Relaxed structures: CN

Films of CN with (010) faces were cut to different thicknesses. Each has the bulk's composition, and bare surfaces. The in-plane lattice was held at the bulk's, and all atoms relaxed.

The (010) surface of CN (Pnnm), 7.9 Å film, relaxed in r2SCAN:
12
Lattice="2.3632 0 0 0 3.9329 0 0 0 19.3791" pbc="T T F"
N 1.182 3.006 6.643
C 0 3.712 6.652
N 0 1.002 7.374
C 1.182 1.74 7.601
C 1.182 2.182 9.122
N 0 2.944 9.366
N 1.182 0.978 10.014
C 0 0.215 10.257
C 0 3.707 11.778
N 1.182 2.969 12.005
N 0 1.04 12.736
C 1.182 1.746 12.727

The (010) surface of CN (Pnnm), 7.9 Å film, relaxed in PBEsol:
12
Lattice="2.3611 0 0 0 3.9284 0 0 0 19.3791" pbc="T T F"
N 1.181 3.003 6.646
C 0 3.707 6.67
N 0 1.003 7.374
C 1.181 1.74 7.604
C 1.181 2.176 9.124
N 0 2.941 9.365
N 1.181 0.977 10.014
C 0 0.212 10.255
C 0 3.704 11.775
N 1.181 2.967 12.005
N 0 1.039 12.733
C 1.181 1.743 12.709

The (010) surface of CN (Pnnm), 10.6 Å film, relaxed in r2SCAN:
16
Lattice="2.3632 0 0 0 3.9329 0 0 0 22.0206" pbc="T T F"
N 1.182 2.99 6.643
C 0 3.695 6.652
N 0 0.986 7.375
C 1.182 1.725 7.599
C 1.182 2.165 9.122
N 0 2.923 9.372
N 1.182 0.959 10.002
C 0 0.197 10.238
C 0 3.736 11.783
N 1.182 2.973 12.019
N 0 1.01 12.648
C 1.182 1.768 12.898
C 1.182 2.208 14.422
N 0 2.947 14.645
C 0 0.238 15.369
N 1.182 0.943 15.377

The (010) surface of CN (Pnnm), 10.6 Å film, relaxed in PBEsol:
16
Lattice="2.3611 0 0 0 3.9284 0 0 0 22.0206" pbc="T T F"
N 1.181 2.982 6.665
C 0 3.685 6.681
N 0 0.988 7.377
C 1.181 1.728 7.602
C 1.181 2.159 9.128
N 0 2.919 9.377
N 1.181 0.958 10.002
C 0 0.194 10.237
C 0 3.734 11.784
N 1.181 2.971 12.018
N 0 1.009 12.644
C 1.181 1.769 12.892
C 1.181 2.2 14.419
N 0 2.94 14.643
C 0 0.243 15.34
N 1.181 0.946 15.355

The (010) surface of CN (Pnnm), 13.2 Å film, relaxed in r2SCAN:
20
Lattice="2.3632 0 0 0 3.9329 0 0 0 24.6621" pbc="T T F"
N 1.182 3.005 6.615
C 0 3.712 6.638
N 0 0.992 7.372
C 1.182 1.728 7.6
C 1.182 2.174 9.118
N 0 2.934 9.367
N 1.182 0.971 10.003
C 0 0.206 10.237
C 0 3.746 11.781
N 1.182 2.986 12.023
N 0 1.019 12.639
C 1.182 1.78 12.881
C 1.182 2.173 14.425
N 0 2.937 14.659
N 1.182 0.967 15.295
C 0 0.208 15.544
C 0 3.694 17.062
N 1.182 2.958 17.29
N 0 1.038 18.047
C 1.182 1.745 18.024

The (010) surface of CN (Pnnm), 13.2 Å film, relaxed in PBEsol:
20
Lattice="2.3611 0 0 0 3.9284 0 0 0 24.6621" pbc="T T F"
N 1.181 2.993 6.662
C 0 3.696 6.679
N 0 0.997 7.377
C 1.181 1.738 7.601
C 1.181 2.169 9.128
N 0 2.929 9.376
N 1.181 0.968 10.003
C 0 0.204 10.238
C 0 3.746 11.784
N 1.181 2.985 12.024
N 0 1.021 12.638
C 1.181 1.782 12.878
C 1.181 2.169 14.424
N 0 2.933 14.659
N 1.181 0.965 15.286
C 0 0.205 15.534
C 0 3.702 17.061
N 1.181 2.962 17.285
N 0 1.028 18
C 1.181 1.732 17.983

The (010) surface of CN (Pnnm), 15.8 Å film, relaxed in r2SCAN:
24
Lattice="2.3632 0 0 0 3.9329 0 0 0 27.3035" pbc="T T F"
N 1.182 2.988 6.642
C 0 3.694 6.647
N 0 0.986 7.369
C 1.182 1.726 7.592
C 1.182 2.164 9.117
N 0 2.923 9.367
N 1.182 0.96 9.997
C 0 0.197 10.233
C 0 3.739 11.778
N 1.182 2.979 12.021
N 0 1.012 12.637
C 1.182 1.773 12.88
C 1.182 2.16 14.424
N 0 2.921 14.666
N 1.182 0.954 15.282
C 0 0.194 15.526
C 0 3.736 17.07
N 1.182 2.973 17.307
N 0 1.01 17.936
C 1.182 1.769 18.186
C 1.182 2.207 19.712
N 0 2.947 19.935
C 0 0.239 20.657
N 1.182 0.945 20.661

The (010) surface of CN (Pnnm), 15.8 Å film, relaxed in PBEsol:
24
Lattice="2.3611 0 0 0 3.9284 0 0 0 27.3035" pbc="T T F"
N 1.181 2.983 6.66
C 0 3.686 6.678
N 0 0.987 7.376
C 1.181 1.727 7.602
C 1.181 2.159 9.127
N 0 2.919 9.376
N 1.181 0.958 10.003
C 0 0.194 10.238
C 0 3.737 11.784
N 1.181 2.976 12.025
N 0 1.011 12.638
C 1.181 1.773 12.879
C 1.181 2.156 14.425
N 0 2.917 14.665
N 1.181 0.952 15.279
C 0 0.192 15.52
C 0 3.735 17.066
N 1.181 2.971 17.301
N 0 1.01 17.927
C 1.181 1.77 18.176
C 1.181 2.202 19.702
N 0 2.941 19.927
C 0 0.242 20.625
N 1.181 0.946 20.643
